Relaxed structures: amorphous Si93Zr7 oxynitride with 87% N

A learned potential made each cell by melting and quenching, and DFT then relaxed it at 0 K.

A cell of the glass, with its volume free (N52O8Si40Zr3), relaxed in r2SCAN+rVV10:
103
Lattice="10.583 0 0 0 10.583 0 0 0 10.583" pbc="T T T"
Si 9.061 4.846 0.135
N 0.269 7.418 0.213
Zr 1.982 8.592 0.161
O 2.776 1.694 0.735
N 2.598 6.301 0.681
N 8.266 6.378 0.674
Si 0.985 5.978 0.845
Si 9.326 7.79 0.804
Si 6.525 6.16 1.114
N 0.562 10.171 1.061
Si 8.875 2.013 1.316
N 8.828 3.755 1.404
N 6.214 9.901 1.367
Si 5.831 1.036 1.5
N 7.176 1.996 1.698
N 5.341 7.329 1.679
Si 3.591 6.865 1.892
N 2.774 8.409 2.091
Si 7.334 3.61 2.263
N 6.323 4.942 2.264
Si 2.92 1.669 2.371
O 0.439 5.656 2.401
N 9.48 8.323 2.406
Si 5.79 8.724 2.638
N 4.661 1.397 2.719
N 9.56 1.425 2.788
Zr 0.027 10.184 2.944
N 2.159 3.026 3.108
N 3.711 5.79 3.249
N 2.254 0.364 3.299
Si 2.963 9.348 3.443
Si 5.282 5.141 3.594
Si 8.557 7.821 3.715
N 6.957 8.275 3.78
N 7.64 3.456 3.916
Si 3.079 4.294 3.874
Si 10.315 5.455 3.851
N 4.597 9.139 3.871
Si 9.062 2.496 4.086
N 4.64 3.661 4.066
N 8.714 6.08 4.107
N 10.242 3.774 4.295
Si 4.863 2.009 4.35
Si 1.153 3.035 4.559
N 9.513 8.83 4.8
N 1.766 9.226 4.79
Si 7.686 4.915 4.87
N 6.124 5.7 5.025
N 0.567 6.453 5.041
Si 0.502 8.151 5.146
Si 2.154 0.483 5.23
N 2.153 4.18 5.333
N 0.783 1.54 5.353
N 3.555 1.475 5.425
N 8.681 1.637 5.536
Zr 5.569 8.169 5.466
N 5.885 1.964 5.777
N 4.182 6.749 6.338
Si 7.394 2.429 6.378
N 7.858 4.105 6.396
Si 10.057 1.366 6.484
Si 9.098 9.093 6.451
Si 5.279 5.426 6.593
Si 4.441 2.258 6.734
Si 0.348 6.351 6.777
N 7.499 8.801 6.797
N 0.082 8.075 6.926
N 4.282 3.997 7.009
Si 2.53 4.297 7.019
N 10.079 10.366 7.017
O 2.169 10.582 7.045
N 4.952 9.374 7.236
N 1.827 5.915 7.587
N 9.859 5.444 7.709
Si 3.207 7.024 7.738
Si 0.878 9.489 7.66
O 9.876 2.298 7.813
Si 8.117 4.978 7.848
N 6.532 5.836 7.8
O 2.396 8.52 7.932
Si 3.563 10.015 8.007
N 7.262 2.008 8.098
Si 6.411 9.076 8.052
N 4.365 1.332 8.215
N 1.67 3.442 8.17
Si 0.674 4.682 8.7
Si 5.969 1.345 8.975
Si 8.739 2.405 8.972
N 4.076 6.868 9.079
Si 5.674 6.553 9.172
O 0.53 9.764 9.234
O 6.689 10.401 9.172
N 8.377 4.058 9.32
N 6.475 8.075 9.46
N 3.249 10.149 9.681
Si 3.667 1.141 10.057
N 9.271 1.39 10.315
N 0.197 4.844 10.352
O 5.961 5.481 10.356
Si 10.029 10.351 10.389
N 5.275 1.546 10.52
N 8.714 9.223 10.538
Si 7.01 9.317 10.505

A cell of the glass, with its volume free (N50O7Si38Zr3), relaxed in r2SCAN+rVV10:
98
Lattice="10.3911 0 0 0 10.3911 0 0 0 10.3911" pbc="T T T"
N 8.083 3.903 0.03
Si 3.453 2.789 0.198
N 5.733 5.687 0.351
Si 5.625 8.622 0.425
Si 1.86 0.867 0.453
Si 9.803 6.253 0.727
N 0.515 7.579 0.738
N 9.591 10.01 0.657
Si 8.398 2.346 0.788
N 4.981 2.59 0.905
Si 5.567 0.962 0.952
Si 7.261 5.005 0.993
N 2.027 2.496 1.126
Si 0.567 3.493 1.099
N 7.231 1.179 1.33
N 4.25 7.873 1.289
N 2.174 9.858 1.276
N 7.028 8.778 1.45
N 8.252 6.336 1.455
Si 8.153 10.115 1.524
N 0.393 5.115 1.676
Si 4.767 6.224 1.747
N 9.737 2.531 1.876
Si 3.513 9.217 2.122
N 4.663 0.151 2.239
Zr 0.461 9.08 2.183
Si 5.338 3.437 2.384
N 6.922 4.098 2.452
N 4.084 4.667 2.51
Si 7.386 7.426 2.462
N 5.896 6.726 2.935
N 8.899 10.163 3.068
Si 0.432 5.669 3.34
O 5.285 2.335 3.617
N 1.218 0.692 3.728
N 2.95 8.873 3.728
Si 5.165 0.707 3.762
Zr 9.829 1.626 3.828
N 0.717 7.334 3.756
Si 7.841 4.277 3.982
O 1.729 4.942 3.992
N 9.321 5.275 4.039
N 8.092 7.813 4.005
Si 3.271 4.486 4.139
Si 7.983 9.504 4.317
N 6.334 10.03 4.394
Si 5.751 6.385 4.582
Si 2.353 10.303 4.635
N 8.133 2.83 4.735
Si 1.972 7.86 4.764
N 4.313 5.525 4.999
Si 8.514 6.443 5.02
N 2.927 3.072 5.099
N 7.087 5.467 5.056
N 4.082 0.45 5.19
Si 5.464 9.44 5.745
N 0.025 2.488 5.827
N 5.339 7.708 5.756
N 1.532 9.299 5.837
N 8.637 10.009 5.755
Si 3.864 2.031 6.127
Si 1.556 2.933 6.257
Si 8.828 2.912 6.31
N 2.669 7.194 6.286
Si 4.192 6.497 6.394
N 9.067 6.848 6.588
Zr 9.899 8.74 6.84
N 2.437 1.634 7.054
O 7.927 1.804 7.145
N 4.974 2.823 7.088
Si 7.821 0.205 7.158
N 6.128 10.034 7.226
O 1.672 4.266 7.269
Si 2.313 8.575 7.258
N 8.953 4.132 7.606
N 4.679 5.688 7.854
Si 4.377 4.02 7.989
Si 8.752 5.83 7.953
N 3.467 9.635 8.011
N 1.011 8.377 8.28
N 8.885 9.843 8.277
Si 2.475 0.673 8.408
O 7.222 5.963 8.489
Si 5.153 9.526 8.556
Si 1.733 4.523 8.893
Si 5.78 6.325 9.073
Si 9.232 3.429 9.151
O 1.97 6.099 9.221
N 5.565 7.978 9.211
N 1.047 0.595 9.34
N 3.311 3.869 9.321
N 9.697 6.304 9.338
Si 9.727 0.29 9.495
Si 0.79 7.229 9.464
N 8.987 1.815 9.634
N 0.459 3.758 9.733
O 3.291 1.255 9.811
N 5.406 10.207 10.111

A cell of the glass, with its volume free (N52O8Si40Zr3), relaxed in r2SCAN+rVV10:
103
Lattice="10.6091 0 0 0 10.6091 0 0 0 10.6091" pbc="T T T"
N 3.351 1.667 0.061
N 9.537 6.082 0.162
Si 8.3 0.618 0.581
N 1.565 10.122 0.571
Si 3.157 0.077 0.709
N 5.822 8.009 0.727
N 9.797 10.452 0.722
N 1.508 4.957 0.755
N 7.729 4.047 0.877
Si 4.646 6.762 0.863
O 2.956 7.19 1.114
Si 8.692 5.398 1.434
N 5.611 2.324 1.574
Si 0.38 9.855 1.806
N 0.973 2.581 1.915
N 10.518 8.182 2.031
N 8.011 1.315 2.123
Si 7.218 2.885 2.055
Si 0.821 4.234 2.178
O 5.006 5.848 2.177
N 7.972 6.819 2.169
Si 6.706 8.022 2.209
N 3.526 0.466 2.353
N 9.813 4.789 2.63
N 7.934 9.234 2.625
Zr 1.577 6.812 2.732
Si 4.929 1.384 2.827
Si 9.049 7.959 2.928
N 0.811 0.029 3.232
N 5.855 0.039 3.349
Si 7.565 0.167 3.336
Si 0.819 1.8 3.441
N 1.601 4.865 3.559
N 5.618 7.947 3.557
Si 2.502 0.048 3.669
N 7.537 3.556 3.669
Si 4.918 6.406 3.709
Si 9.241 4.014 4.108
N 4.989 2.461 4.238
N 10.069 2.415 4.324
N 3.305 6.585 4.258
Si 5.107 9.42 4.276
N 2.286 1.571 4.418
N 3.317 9.347 4.402
O 9.084 7.654 4.506
N 1.061 7.582 4.616
Si 6.165 3.701 4.696
N 5.55 5.297 4.755
N 8.066 0.507 4.974
Si 2.41 5.166 5.011
Si 3.58 2.344 5.195
Si 2.679 7.93 5.195
Si 10.216 6.931 5.402
N 9.489 5.093 5.542
Si 9.422 1.401 5.615
N 3.14 3.868 5.756
N 5.7 9.632 5.875
O 6.598 3.934 6.325
Si 7.235 10.323 6.29
Si 5.872 5.483 6.45
N 1.917 5.892 6.524
N 10.347 0.263 6.679
N 6.422 7.075 6.67
N 3.573 7.901 6.72
O 3.742 1.795 6.766
N 9.348 2.542 6.956
N 10.475 7.647 6.952
Si 5.184 8.396 6.973
N 8.225 9.15 7.044
O 1.268 2.626 7.137
Si 9.245 4.245 7.166
Si 2.8 3.075 7.298
Si 9.913 9.269 7.375
O 7.08 0.826 7.481
Si 3.212 6.425 7.564
Si 0.091 1.671 7.672
N 4.625 5.424 7.665
Si 0.789 6.395 7.731
Si 7.315 7.928 7.858
N 10.325 5.183 8.174
N 5.823 8.667 8.534
N 8.074 4.429 8.608
N 2.977 3.706 8.861
N 2.06 6.666 8.905
N 8.306 7.218 8.95
N 10.348 9.282 9.043
Si 7.068 0.664 9.08
Si 4.494 4.479 9.109
Si 9.042 5.715 9.218
N 0.488 1.449 9.313
N 5.672 3.352 9.619
N 5.529 0.61 9.722
Si 7.409 3.462 9.837
N 8.013 1.821 9.945
Si 0.353 10.527 10.005
Si 5.624 9.438 10.108
N 7.507 9.902 10.232
N 4.149 5.68 10.285
Zr 1.727 2.797 10.428
Si 5.021 2.006 10.522
Si 2.458 6.031 10.458
Zr 9.117 8.291 10.514
O 4.014 9.515 10.601

A cell of the glass, with its volume free (N52O8Si40Zr3), relaxed in r2SCAN+rVV10:
103
Lattice="10.5958 0 0 0 10.5958 0 0 0 10.5958" pbc="T T T"
Zr 9.134 2.528 0.285
N 0.181 4.265 0.268
O 0.302 1.6 0.421
Si 1.343 2.833 0.381
N 6.977 7.051 0.634
Si 10.248 8.524 0.616
N 3.456 8.452 0.762
N 5.76 10.109 0.753
N 8.824 9.398 0.864
N 5.6 4.806 1.001
Si 2.128 9.562 0.958
Si 5.573 3.074 1.086
N 7.098 2.4 1.321
N 9.638 7.048 1.436
N 8.356 4.681 1.521
Si 9.99 5.346 1.477
Si 8.121 7.994 1.518
Zr 7.501 0.268 1.586
Si 6.873 5.666 1.681
N 0.84 8.893 1.744
Si 4.495 9.495 1.747
N 3.125 0.099 1.881
N 2.119 2.919 1.902
O 9.271 2.191 2.346
Si 3.201 1.678 2.468
N 4.647 2.578 2.491
Si 8.112 3.317 2.648
N 0.706 5.387 2.583
N 7.446 8.425 2.962
Si 1.648 4.107 3.11
Zr 0.676 7.354 3.208
N 4.801 8.856 3.287
N 6.572 5.989 3.412
N 7.437 0.362 3.663
O 9.028 4.302 3.842
N 6.913 3.191 3.926
N 3.068 4.675 3.906
Si 4.295 3.442 4.004
Si 6.018 7.66 3.956
N 0.788 3.041 4.162
O 2.159 8.182 4.255
Si 7.803 9.414 4.313
N 3.344 1.916 4.544
Si 3.699 8.593 4.611
Si 7.291 1.693 4.688
Si 6.676 4.753 4.664
N 9.949 7.066 4.749
Si 9.882 3.409 4.865
N 4.546 7.135 5.026
Si 1.683 2.124 5.223
Si 3.817 5.618 5.249
O 6.76 8.517 5.233
N 9.277 9.611 5.215
N 8.949 2.002 5.325
N 5.093 4.38 5.26
N 0.838 0.665 5.508
N 6.031 1.162 5.749
N 3.46 10.011 5.709
Si 4.299 0.983 5.823
Si 9.706 0.548 5.874
Si 9.289 5.932 5.905
Si 10.068 8.287 5.993
N 10.342 4.583 6.081
N 7.641 5.211 6.097
Si 1.838 10.168 6.378
O 1.821 2.992 6.598
N 2.728 5.574 6.6
Si 1.316 4.53 6.789
N 0.817 8.917 6.956
N 9.419 7.157 7.095
Si 6.052 1.529 7.437
N 4.376 1.932 7.39
N 8.985 0.467 7.469
Si 7.087 4.567 7.606
O 2.042 0.444 7.719
N 7.149 2.837 7.778
Si 8.643 1.969 8.308
Si 2.601 6.043 8.295
N 6.34 0.091 8.406
N 1.148 5.11 8.396
Si 9.238 7.321 8.728
N 2.533 7.711 8.699
Si 1.179 8.705 8.705
Si 7.99 10.196 8.694
N 9.634 3.193 8.757
N 6.399 5.565 8.827
N 7.887 8.39 8.929
Si 3.962 2.138 9.081
Si 10.354 4.617 9.216
Si 2.247 0.632 9.296
O 9.143 5.762 9.257
N 5.206 8.306 9.328
Si 6.613 7.378 9.535
N 3.932 0.474 9.583
N 2.295 2.348 9.608
N 3.791 5.84 9.594
N 10.5 8.025 9.57
Si 5.287 10.058 9.643
N 8.362 0.939 9.798
Si 5.151 4.856 9.932
Si 3.759 7.601 9.897
N 4.989 3.129 9.971
N 1.483 9.925 9.962

A cell of the glass, with its volume free (N50O7Si38Zr3), relaxed in r2SCAN+rVV10:
98
Lattice="10.3431 0 0 0 10.3431 0 0 0 10.3431" pbc="T T T"
O 5.432 1.002 0.023
N 3.214 5.908 0.13
Si 1.63 6.6 0.09
Si 6.9 0.427 0.172
N 6.681 9.053 0.159
Si 8.024 7.897 0.515
Si 5.959 4.151 0.846
N 9.469 8.824 0.779
N 7.936 1.372 1.23
Si 8.848 3.51 1.457
N 7.515 4.42 1.533
Si 2.632 0.291 1.613
N 5.375 5.619 1.555
O 1.286 6.749 1.712
N 5.225 2.909 1.823
Si 3.735 5.729 1.774
N 7.676 7.078 1.939
N 1.565 9.345 2.13
N 2.138 1.821 2.244
Si 10.17 9.32 2.292
Si 3.593 2.856 2.503
O 3.615 7.315 2.461
N 4.063 10.233 2.545
Si 6.743 5.722 2.582
N 3.059 4.462 2.696
Si 2.036 7.795 2.729
N 9.811 3.21 2.777
Zr 5.451 8.706 2.751
N 9.808 0.55 2.882
Si 8.048 0.765 2.888
N 7.34 9.563 2.874
Si 0.584 1.871 3.022
Si 5.91 2.935 3.461
Si 7.886 7.976 3.459
N 9.642 8.168 3.454
N 6.423 4.513 3.918
N 6.394 6.997 3.902
N 7.16 1.826 3.975
N 4.351 2.291 4.052
Si 4.192 0.53 4.222
N 0.519 5.108 4.435
N 1.854 7.705 4.444
Si 10.018 3.678 4.491
N 0.849 2.359 4.653
Zr 2.648 4.318 4.809
N 5.353 9.72 4.837
N 2.713 0.312 5.072
Si 6.043 5.724 5.081
Si 9.594 8.562 5.09
N 7.943 8.418 5.333
N 4.386 5.651 5.406
Si 0.985 6.396 5.367
Si 1.967 9.153 5.378
N 0.285 9.786 5.533
N 8.762 3.336 5.611
Si 7.544 2.113 5.701
Si 1.795 1.6 5.902
Si 6.703 9.492 5.863
O 10.058 7.219 6.041
N 7.703 0.533 6.347
N 2.69 2.928 6.325
N 1.992 5.657 6.431
N 7.178 5.753 6.423
Si 3.571 5.926 6.839
Si 8.017 4.29 6.855
N 6.705 3.085 7.012
N 1.993 8.816 7.072
Si 0.581 9.808 7.199
N 1.181 1.018 7.513
Zr 8.444 6.968 7.509
N 6.805 8.912 7.66
Si 2.923 3.272 7.931
N 4.058 4.589 7.905
N 9.207 4.84 7.944
Si 8.057 10.159 7.876
N 3.732 6.988 8.103
Si 5.415 3.362 8.156
N 9.596 9.243 8.151
N 4.201 2.111 8.376
Si 2.901 8.397 8.438
N 1.494 3.217 8.95
N 4.281 9.403 8.902
Si 10.336 4.238 9.112
Si 5.774 8.519 9.054
N 7.878 0.879 9.157
Si 1.432 1.48 9.222
Si 4.507 5.797 9.254
Si 4.183 0.729 9.38
O 5.734 6.939 9.438
O 8.352 7.126 9.48
N 5.718 4.305 9.553
N 1.549 8.192 9.633
Si 0.091 9.201 9.784
O 0.511 5.59 9.861
N 0.181 0.626 10.027
N 2.712 0.763 10.217
Si 9.084 1.509 10.195
N 9.482 3.17 10.255

A cell of the glass, with its volume free (N52O8Si40Zr3), relaxed in r2SCAN+rVV10:
103
Lattice="10.5106 0 0 0 10.5106 0 0 0 10.5106" pbc="T T T"
O 7.614 2.433 0.188
Zr 3.71 5.373 0.213
O 9.657 10.208 0.253
Si 3.471 1.985 0.405
O 8.294 5.529 0.355
Si 4.133 9.54 0.41
Si 9.92 5.828 0.517
N 0.004 7.554 0.539
O 8.015 8.218 0.714
N 0.334 2.541 0.985
N 5.407 4.111 1.098
Si 6.485 7.723 1.086
N 3.152 8.427 1.186
N 5.676 9.218 1.328
Si 1.512 7.809 1.411
N 2.105 6.164 1.548
N 2.993 1.795 2.034
N 10.06 5.111 2.038
Si 1.363 2.389 2.293
N 5.997 6.742 2.498
Si 1.092 5.396 2.698
Si 5.722 3.867 2.766
N 1.479 8.923 2.907
Si 3.196 8.852 2.904
Si 5.991 9.758 2.881
N 1.732 3.887 3.004
N 5.461 2.239 3.246
N 7.299 0.316 3.305
Si 3.974 1.346 3.35
Si 8.907 4.995 3.265
N 4.303 10.144 3.27
O 0.695 1.476 3.496
N 7.35 4.162 3.458
N 4.359 4.69 3.63
Si 4.73 6.351 3.744
N 8.61 6.618 3.719
Si 7.004 7.008 3.887
N 3.495 7.524 4.006
N 0.808 6.367 4.126
N 6.727 8.677 4.125
Si 2.95 3.802 4.159
Si 6.505 1.421 4.31
N 9.61 9.12 4.287
Si 0.79 9.359 4.437
Si 8.07 9.761 4.518
N 3.121 2.143 4.628
N 9.589 4.135 4.656
Si 9.848 7.346 4.793
Si 1.521 1.514 4.919
Si 7.992 3.624 5.031
O 5.87 6.459 4.974
Si 2.127 6.993 5.09
N 1.899 10.427 5.231
N 7.788 1.995 5.278
N 5.329 0.742 5.429
N 2.047 4.227 5.544
N 0.843 8.114 5.749
Si 0.36 3.912 5.827
Zr 5.528 9.127 5.988
N 0.531 2.171 6.166
N 8.854 7.109 6.237
N 7.632 10.008 6.181
N 3.148 6.308 6.325
N 7.511 4.384 6.504
Si 4.779 1.839 6.64
Si 7.679 1.107 6.784
N 4.598 3.64 6.824
Si 3.151 4.647 6.779
Si 2.522 10.225 6.883
Si 8.705 5.537 7.001
N 3.46 8.828 6.963
N 10.316 4.905 7.123
N 3.612 0.949 7.548
N 6.336 1.943 7.534
Si 6.255 3.699 7.517
Si 0.16 1.336 7.641
Si 8.073 7.84 7.635
N 6.363 8.12 7.604
Si 0.328 8.601 7.638
Si 2.96 7.352 7.68
N 0.952 10.236 7.697
O 8.986 1.21 7.81
O 2.252 4.693 8.158
N 1.267 7.259 8.212
Si 0.841 5.56 8.346
N 8.121 6.263 8.405
N 9.316 8.65 8.569
Si 5.304 7.828 8.937
N 0.394 2.278 8.996
N 3.915 6.795 8.955
Si 4.333 0.553 9.092
N 6.373 4.277 9.125
N 4.906 9.437 9.382
Si 7.199 5.685 9.662
N 0.369 4.982 9.884
N 4.991 1.9 10.038
Si 1.051 3.362 10.122
N 6.045 6.862 10.212
N 3.14 0.366 10.349
Zr 9.401 1.592 10.38
Si 6.15 3.095 10.399
N 2.741 3.499 10.447
Si 9.359 8.671 10.383
